Relaxed structures: amorphous Co57Fe31B12

A learned potential made each cell by melting and quenching, and DFT then relaxed it at 0 K.

A cell of the glass, with its volume free (B12Co56Fe31), relaxed in r2SCAN:
99
Lattice="10.1817 0 0 0 10.1817 0 0 0 10.1817" pbc="T T T"
Co 8.807 8.398 0.129
Co 4.084 6.512 0.293
Co 3.634 8.931 0.287
Fe 2.862 2.534 0.427
B 7.452 9.896 0.383
Fe 9.679 4.646 0.636
Co 2.041 5.041 0.615
Co 9.403 0.464 0.818
Co 5.171 2.411 0.905
B 3.853 0.676 0.99
Co 7.405 3.883 1.2
Co 2.01 7.378 1.306
Co 5.674 10.087 1.349
Co 0.756 2.737 1.35
Co 9.954 6.826 1.442
Co 1.84 0.536 1.501
Co 7.472 6.447 1.618
Fe 5.405 5.131 1.707
Co 5.262 7.757 1.949
Fe 7.422 1.387 2.088
Co 0.468 8.902 2.219
Fe 3.248 3.86 2.448
Fe 8.081 8.897 2.407
B 8.858 5.187 2.564
Co 0.841 5.024 2.703
Co 3.453 6.249 2.692
Fe 3.301 9.019 2.718
Co 3.903 1.468 2.794
Fe 10.022 0.899 2.93
Fe 9.095 3.151 2.854
Co 5.616 3.179 3.022
Co 9.14 6.938 3.604
Co 6.072 9.523 3.575
Fe 1.3 2.793 3.828
Fe 6.526 7.035 3.776
Co 1.974 0.42 3.921
B 5.938 1.411 3.941
B 7.328 2.573 3.926
Co 7.342 4.752 3.916
Fe 1.519 7.107 3.869
Fe 8.137 0.588 4.282
Fe 4.688 5.101 4.317
Co 9.971 9.082 4.399
Co 4.288 7.782 4.485
Co 2.349 4.902 4.634
Fe 4.256 0.203 4.753
Fe 3.62 2.732 4.79
Fe 9.891 4.975 4.875
Co 0.165 0.997 5.415
Co 8.79 2.81 5.362
Fe 5.915 3.202 5.474
Fe 2.241 8.869 5.507
Fe 8.126 6.858 5.711
Co 6.245 8.411 5.795
Fe 6.476 0.663 5.867
Co 0.232 7.456 5.914
Co 2.47 1.122 6.157
Co 1.303 3.099 6.206
Co 5.754 6.048 6.179
Co 3.372 6.587 6.27
Co 8.476 9.204 6.268
B 8.565 1.008 6.521
Fe 7.715 4.564 6.484
Co 1.318 5.409 6.704
Co 4.363 9.277 6.748
Fe 3.549 4.146 6.837
B 9.797 4.015 6.892
Fe 4.697 1.602 7.049
Fe 0.5 9.926 7.271
Co 7.181 2.114 7.597
Co 9.668 2.203 7.645
Co 9.409 5.835 7.556
Co 1.733 7.712 7.633
Co 5.782 4.004 7.737
Co 7.128 7.306 7.853
B 4.71 5.645 7.98
Co 6.545 9.642 7.996
Co 9.404 8.079 8.082
Co 2.667 9.779 8.14
Fe 2.731 2.229 8.238
Fe 4.547 7.686 8.403
Co 2.747 5.739 8.547
Fe 8.715 0.202 8.707
Fe 0.873 3.921 8.794
Co 8.094 4.085 8.784
B 5.158 2.466 8.915
Fe 4.798 0.435 9.218
Co 0.875 1.265 9.399
Co 0.628 6.572 9.447
B 2.555 7.54 9.493
Co 4.147 4.217 9.613
Co 6.149 5.7 9.566
Co 8.369 6.252 9.602
B 6.217 3.619 9.712
B 2.712 0.54 9.835
Co 6.992 1.556 9.885
Fe 0.974 9.077 9.882
Co 9.158 2.517 10.017
Co 6.269 8.179 10.034

A cell of the glass, with its volume free (B12Co58Fe31), relaxed in r2SCAN:
101
Lattice="10.2377 0 0 0 10.2377 0 0 0 10.2377" pbc="T T T"
Fe 5.066 4.33 0.048
Co 3.32 7.844 0.02
Co 3.622 10.208 0.131
Co 9.512 8.101 0.228
B 7.042 4.303 0.341
Co 5.529 7.032 0.405
Fe 1.137 9.684 0.392
Co 1.289 4.091 0.739
Fe 7.716 6.165 0.798
Co 2.181 1.778 1.094
Co 9.082 0.19 1.241
Co 6.211 2.605 1.215
Co 1.274 7.043 1.189
B 8.246 2.105 1.261
Fe 3.376 5.738 1.254
Co 7.507 8.54 1.496
Co 9.864 5.464 1.705
Co 5.139 9.106 1.667
Co 4.492 1.117 1.935
Co 10.029 2.733 2.063
Fe 3.57 3.378 2.109
Co 8.007 4.101 2.132
Fe 6.806 0.511 2.213
Fe 2.662 9.356 2.235
Fe 5.802 5.013 2.27
B 6.347 7.102 2.3
Fe 10.018 8.503 2.516
Fe 0.724 0.648 2.596
Co 4.412 7.334 2.738
Co 1.696 4.821 2.932
Co 8.127 6.517 3.075
B 1.519 2.761 3.155
Co 2.221 7.269 3.34
Co 2.865 1.358 3.63
Fe 8.027 2.169 3.556
Fe 5.408 2.7 3.699
Co 3.9 5.231 3.815
Fe 0.168 6.52 3.807
Co 8.782 10.105 3.85
Co 9.928 4.14 3.941
Fe 6.739 8.524 3.917
Co 4.306 9.656 3.957
Co 7.39 4.449 4.288
Fe 5.844 6.387 4.432
Co 1.29 9.421 4.423
Co 0.13 1.724 4.589
Co 6.415 0.541 4.671
B 7.731 6.445 4.978
Co 9.026 8.044 4.988
Fe 3.341 3.334 5.08
B 5.418 4.405 5.119
Co 3.629 7.626 5.094
Fe 2.09 5.697 5.367
B 8.164 1.158 5.49
Co 4.409 1.128 5.695
B 7.604 9.486 5.68
Fe 2.056 1.04 5.848
Co 8.821 3.13 5.764
Fe 9.373 5.661 5.844
Co 6.517 2.617 5.859
B 3.132 9.405 5.945
Fe 1.008 3.593 6.04
Co 1.035 7.669 5.959
Co 5.363 9.016 6.106
Fe 9.644 10.049 6.227
Fe 7.042 4.924 6.515
Fe 4.766 6.041 6.549
Fe 7.121 7.416 6.653
Co 1.416 9.607 7.349
Co 0.301 1.758 7.36
Co 3.014 2.396 7.429
Fe 5.008 3.647 7.427
Co 2.809 4.747 7.415
Co 0.714 5.816 7.459
Fe 3.027 7.63 7.477
Co 8.258 1.672 7.585
Co 9.413 7.952 7.557
Co 5.884 1.136 7.659
Co 8.991 4.117 7.816
B 8.469 6.138 7.754
Co 7.466 9.623 7.772
Fe 3.928 10.159 7.836
Co 5.316 7.928 8.306
Fe 0.903 3.632 8.662
Co 6.843 3.166 8.833
Fe 6.698 5.535 8.783
Co 9.677 10.117 8.827
Co 4.2 5.907 8.897
Co 1.978 1.111 9.008
Fe 1.038 7.815 8.952
B 2.514 9.251 9.012
Co 7.559 7.658 9.16
Co 1.994 5.764 9.467
Fe 9.704 5.885 9.507
Co 4.767 1.836 9.593
Co 3.112 3.532 9.6
Co 7.534 1.158 9.824
Co 5.922 9.643 9.782
B 8.052 9.462 9.918
Co 10.237 1.803 10.092
Co 8.932 3.737 10.18

A cell of the glass, with its volume free (B12Co56Fe31), relaxed in r2SCAN:
99
Lattice="10.1566 0 0 0 10.1566 0 0 0 10.1566" pbc="T T T"
Co 5.372 7.16 0.093
Co 1.992 3.28 0.162
Fe 3.221 5.848 0.179
Co 7.564 8.491 0.221
Co 0.004 9.032 0.228
B 0.923 4.968 0.341
B 9.182 7.207 0.39
Co 7.867 3.356 0.535
Co 5.249 9.511 0.511
Fe 9.162 1.116 0.979
Fe 7.542 5.94 1.147
Co 4.118 3.543 1.415
Co 1.74 7.743 1.574
Co 3.083 0.005 1.651
Co 5.605 1.709 1.671
Fe 9.978 3.606 1.708
B 6.312 3.926 1.65
Co 1.787 1.895 1.831
Co 9.983 6.016 1.792
Fe 4.015 7.838 1.862
Fe 2.114 4.857 2.149
Co 7.15 10.089 2.126
Co 6.445 7.747 2.244
Fe 8.907 8.398 2.219
Co 5.009 5.651 2.32
Fe 0.738 9.86 2.262
B 0.013 1.752 2.808
Fe 7.632 2.353 2.768
Co 4.981 9.775 2.968
Co 8.121 4.604 3.068
Co 3.717 1.8 3.342
Co 5.635 3.614 3.506
Co 0.905 7.292 3.596
Fe 8.794 0.511 3.674
Fe 3.096 6.503 3.722
Co 2.621 8.917 3.681
Co 1.479 3.003 3.8
Co 8.689 6.768 3.834
Co 0.402 5.038 3.962
Co 3.395 4.134 4.13
Co 6.589 6.014 4.248
Co 4.973 7.791 4.169
Co 1.204 0.67 4.318
Fe 7.139 8.777 4.304
Co 6.261 1.058 4.399
Co 9.392 2.875 4.412
Fe 9.77 8.889 4.724
Fe 3.673 0.166 5.142
B 7.956 1.77 5.258
Co 7.1 3.579 5.31
B 0.028 6.748 5.304
Fe 4.854 2.609 5.484
Fe 4.663 5.529 5.533
B 0.616 2.082 5.666
Co 2.595 2.141 5.726
Co 1.969 5.996 5.675
Co 8.953 5.025 5.765
Fe 1.597 8.425 5.89
Co 3.792 7.941 6.107
Fe 8.182 10.093 6.091
Co 0.876 3.933 6.216
Fe 8.354 7.439 6.235
Co 6.065 7.694 6.359
Co 5.487 9.985 6.466
Co 6.801 5.55 6.623
Co 0.68 0.422 6.713
Co 3.199 4.179 6.808
Fe 9.146 2.432 6.948
B 9.705 8.897 6.991
Fe 6.811 1.65 7.309
Fe 0.336 6.45 7.314
Co 5.544 3.844 7.381
Co 4.226 1.856 7.614
Fe 3.021 9.999 7.625
B 9.74 4.417 7.706
B 8.556 5.831 7.678
Fe 2.711 7.017 7.934
Co 1.863 2.369 7.998
Co 4.785 6.015 8.062
Fe 7.092 9.149 8.107
Fe 7.669 3.998 8.316
Co 1.085 8.787 8.3
Co 4.785 8.416 8.367
Co 1.482 4.765 8.507
Fe 9.209 0.316 8.556
B 5.33 0.362 8.616
Co 9.074 7.777 8.6
Co 7.018 6.621 8.736
B 8.173 2.092 9.012
Co 3.778 3.861 9.023
Co 9.957 2.977 9.314
Co 5.812 2.537 9.434
Co 9.277 5.385 9.58
Fe 1.296 0.786 9.695
Co 1.006 6.886 9.75
Fe 7.036 0.673 9.942
Fe 3.725 1.397 9.938
Fe 2.886 8.735 9.865
Co 5.741 4.81 10.023

A cell of the glass, with its volume free (B12Co58Fe31), relaxed in r2SCAN:
101
Lattice="10.2324 0 0 0 10.2324 0 0 0 10.2324" pbc="T T T"
Fe 0.741 2.847 0.076
Co 7.12 1.534 0.182
Fe 9.339 5.052 0.164
Co 3.723 6.472 0.199
Co 4.725 0.574 0.319
Fe 3.013 8.862 0.569
Co 1.819 4.774 0.717
Co 8.972 7.47 0.741
Fe 9.764 0.612 0.777
Fe 7.463 9.585 0.762
Co 2.013 0.732 1.023
Co 5.05 2.756 1.277
Co 5.856 5.302 1.344
Co 6.665 7.45 1.264
Co 8.871 2.872 1.409
Fe 0.68 8.69 1.372
B 5.485 9.285 1.399
B 6.063 0.795 1.884
B 0.172 4.097 1.877
B 6.902 2.554 2.016
Fe 3.756 4.908 2.122
Co 2.134 6.865 2.057
Co 4.434 7.687 2.075
Co 10.226 5.999 2.226
B 8.91 9.22 2.343
Fe 7.987 5.015 2.367
Co 4.115 0.042 2.549
Fe 0.758 2.274 2.568
Co 8.097 0.91 2.694
Fe 3.431 2.489 2.978
Co 0.326 0.084 3.18
B 2.234 0.759 3.175
Fe 6.604 9.346 3.23
Co 1.78 4.526 3.279
Co 8.026 7.341 3.276
Co 2.364 8.881 3.27
Fe 5.688 3.969 3.374
Co 10.205 7.949 3.432
Fe 5.812 6.469 3.489
Co 5.552 1.505 3.797
Co 7.718 3.029 3.812
Co 3.404 6.553 4.035
Co 9.864 4.145 4.156
B 9.347 6.1 4.154
Co 4.633 8.553 4.319
Co 9.567 1.821 4.543
Co 3.72 4.371 4.724
Fe 1.164 6.352 4.723
Fe 8.825 9.609 4.73
Fe 1.821 2.506 4.777
Co 3.361 0.36 4.949
Fe 7.549 5.287 4.991
B 4.01 2.36 5.248
B 5.772 9.931 5.219
Co 7.28 1.148 5.304
Co 6.663 7.854 5.31
B 2.965 8.436 5.271
Co 1.001 8.712 5.27
Co 5.903 3.238 5.635
Co 5.363 5.761 5.745
Co 9.087 7.463 5.73
Co 0.84 0.658 5.848
Co 8.268 3.261 6.082
Co 1.789 4.578 6.277
Co 9.681 5.318 6.315
Fe 3.242 6.66 6.437
Fe 5.073 1.141 6.659
Fe 0.251 2.925 6.846
Co 4.63 8.879 6.787
Fe 7.358 9.524 6.818
Co 9.074 1.066 6.865
Co 2.717 1.819 6.967
Fe 3.969 3.825 7.125
Fe 2.222 9.427 7.086
Co 7.37 6.538 7.184
Co 1.071 7.004 7.278
Co 9.857 9.11 7.255
Fe 6.257 4.379 7.684
Co 7.155 2.005 7.781
B 6.161 8.038 7.81
B 1.906 3.297 8.135
Co 8.462 4.474 8.125
Co 4.964 6.404 8.113
Co 0.509 4.75 8.52
Co 9.362 6.783 8.512
Co 0.965 1.166 8.551
Fe 2.719 5.307 8.581
Co 3.009 7.841 8.634
Fe 6.041 10.217 8.672
Co 3.405 0.169 8.781
Co 5.213 2.334 8.921
Co 8.691 0.161 8.958
Co 7.747 8.315 9.018
Co 9.069 2.502 9.125
Fe 0.857 9.132 9.253
Co 7.035 6.068 9.552
Fe 3.063 2.536 9.72
Co 4.657 4.474 9.701
Fe 5.204 8.275 9.721
Fe 1.134 6.805 9.977
Fe 7.073 3.807 10.137
